Relaxed structures: Fm-3m KCl(100) on Fm-3m SrSe(100)

5 cells of KCl(100) on 5 of SrSe(100), with [03-1] along [01-3]; the film is strained by +0.2% and +0.2% in the plane and +0.2% along its normal. The learned potential PET-MAD placed the film on the substrate, for up to three pairs of terminations. DFT then relaxed up to 6 Å on each side of the interface, with the rest of the substrate held and the rest of the film rigid, and the same atoms of each slab alone.

The interface (30 Cl, 30 K, 30 Se and 30 Sr atoms), relaxed in r2SCAN+rVV10:
120
Lattice="4.4203 8.8405 0 -8.8405 4.4203 0 0 0 48" pbc="T T F"
Se 0.001 0.004 6.703
Se -4.42 4.425 6.703
Se 0.001 4.425 6.703
Se -4.42 8.845 6.703
Se 0.001 8.845 6.703
Sr -2.209 2.214 6.784
Sr -6.629 6.634 6.784
Sr -2.209 6.634 6.784
Sr 2.212 6.634 6.784
Sr -2.209 11.054 6.784
Se -2.21 2.214 9.847
Sr -8.835 4.425 9.822
Sr -4.415 4.425 9.822
Sr 0.005 4.425 9.822
Se -6.63 6.634 9.847
Se -2.21 6.634 9.847
Se 2.211 6.634 9.847
Sr -4.415 8.845 9.822
Sr 0.005 8.845 9.822
Se -2.21 11.054 9.847
Se 0 0 12.958
Sr -2.21 2.21 12.958
Se -4.42 4.42 12.958
Se 0 4.42 12.958
Sr -6.63 6.63 12.958
Sr -2.21 6.63 12.958
Sr 2.21 6.63 12.958
Se -4.42 8.841 12.958
Se 0 8.841 12.958
Sr -2.21 11.051 12.958
Sr 0 0 16.083
Se -2.21 2.21 16.083
Sr -4.42 4.42 16.083
Sr 0 4.42 16.083
Se -6.63 6.63 16.083
Se -2.21 6.63 16.083
Se 2.21 6.63 16.083
Sr -4.42 8.841 16.083
Sr 0 8.841 16.083
Se -2.21 11.051 16.083
Se 0 4.418 19.148
Se -0.002 0.011 19.211
Sr -2.233 2.196 19.201
Se -4.409 4.423 19.213
Sr -6.615 6.61 19.2
Sr 2.23 6.644 19.202
Sr -2.223 6.653 19.204
Se -4.433 8.838 19.213
Se 0.003 8.828 19.214
Sr -2.209 11.047 19.236
Sr -0.001 4.415 22.092
Sr -0.004 0.049 22.297
Se -2.236 2.226 22.337
Sr -4.373 4.428 22.306
Se -6.643 6.605 22.337
Se 2.233 6.617 22.339
Se -2.193 6.654 22.34
Sr -4.473 8.835 22.313
Sr 0.009 8.79 22.321
Se -2.213 11.045 22.339
Cl -0.397 1.301 25.612
Cl -3.2 4.909 25.609
Cl 0.417 7.726 25.572
Cl -5.614 8.515 25.576
K -3.491 1.909 25.685
K 0.004 4.53 25.732
K -6.235 5.428 25.689
K 3.526 7.098 25.688
K -2.583 8.026 25.684
Cl -2.194 11.154 25.983
K -0.423 1.384 28.769
Cl -3.488 1.864 28.824
Cl 0.013 4.517 28.762
K -3.119 4.941 28.771
Cl -6.187 5.437 28.826
Cl 3.506 7.152 28.82
K 0.443 7.641 28.768
Cl -2.633 8.01 28.818
K -5.701 8.496 28.767
K -2.198 11.145 28.894
Cl -0.433 1.417 31.921
K -3.527 1.859 31.921
K 0.009 4.511 31.921
Cl -3.085 4.953 31.921
K -6.18 5.395 31.921
K 3.545 7.163 31.921
Cl 0.451 7.605 31.921
K -2.643 8.047 31.921
Cl -5.738 8.489 31.921
Cl -2.201 11.142 31.921
K -0.433 1.417 35.048
Cl -3.527 1.859 35.048
Cl 0.009 4.511 35.048
K -3.085 4.953 35.048
Cl -6.18 5.395 35.048
Cl 3.545 7.163 35.048
K 0.451 7.605 35.048
Cl -2.643 8.047 35.048
K -5.738 8.489 35.048
K -2.201 11.142 35.048
Cl -0.437 1.415 38.176
K -3.515 1.867 38.177
K 0.021 4.519 38.177
Cl -3.089 4.952 38.176
K -6.167 5.403 38.177
K 3.557 7.171 38.177
Cl 0.447 7.604 38.176
K -2.631 8.055 38.177
Cl -5.741 8.488 38.176
Cl -2.205 11.14 38.176
K -0.431 1.417 41.281
Cl -3.526 1.857 41.298
Cl 0.011 4.509 41.298
K -3.083 4.953 41.281
Cl -6.178 5.393 41.298
Cl 3.547 7.161 41.298
K 0.453 7.605 41.281
Cl -2.642 8.045 41.298
K -5.735 8.489 41.281
K -2.199 11.141 41.281

The strained slab of Fm-3m KCl(100) alone (30 Cl and 30 K atoms), relaxed in r2SCAN+rVV10:
60
Lattice="4.4203 8.8405 0 -8.8405 4.4203 0 0 0 28.8" pbc="T T F"
Cl -0.433 1.424 6.592
K -3.527 1.865 6.621
K 0.011 4.518 6.619
Cl -3.084 4.959 6.595
K -6.178 5.4 6.619
K 3.545 7.17 6.619
Cl 0.451 7.612 6.593
K -2.643 8.053 6.621
Cl -5.738 8.494 6.594
Cl -2.203 11.147 6.596
K -0.425 1.417 9.706
Cl -3.524 1.858 9.71
Cl 0.014 4.51 9.71
K -3.079 4.951 9.705
Cl -6.175 5.395 9.711
Cl 3.549 7.164 9.708
K 0.458 7.604 9.706
Cl -2.638 8.046 9.713
K -5.73 8.49 9.705
K -2.196 11.141 9.709
Cl -0.435 1.415 12.83
K -3.53 1.857 12.83
K 0.007 4.51 12.83
Cl -3.087 4.952 12.83
K -6.182 5.394 12.83
K 3.543 7.162 12.83
Cl 0.449 7.604 12.83
K -2.645 8.046 12.83
Cl -5.74 8.488 12.83
Cl -2.203 11.14 12.83
K -0.435 1.415 15.958
Cl -3.53 1.857 15.958
Cl 0.007 4.51 15.958
K -3.087 4.952 15.958
Cl -6.182 5.394 15.958
Cl 3.543 7.162 15.958
K 0.449 7.604 15.958
Cl -2.645 8.046 15.958
K -5.74 8.488 15.958
K -2.203 11.14 15.958
Cl -0.439 1.414 19.086
K -3.517 1.865 19.087
K 0.019 4.518 19.087
Cl -3.091 4.95 19.086
K -6.169 5.402 19.087
K 3.555 7.17 19.087
Cl 0.445 7.602 19.086
K -2.633 8.054 19.087
Cl -5.743 8.486 19.086
Cl -2.207 11.138 19.086
K -0.433 1.415 22.19
Cl -3.528 1.855 22.208
Cl 0.009 4.507 22.208
K -3.085 4.951 22.19
Cl -6.18 5.391 22.208
Cl 3.545 7.159 22.208
K 0.451 7.604 22.19
Cl -2.644 8.043 22.208
K -5.737 8.488 22.19
K -2.201 11.14 22.19
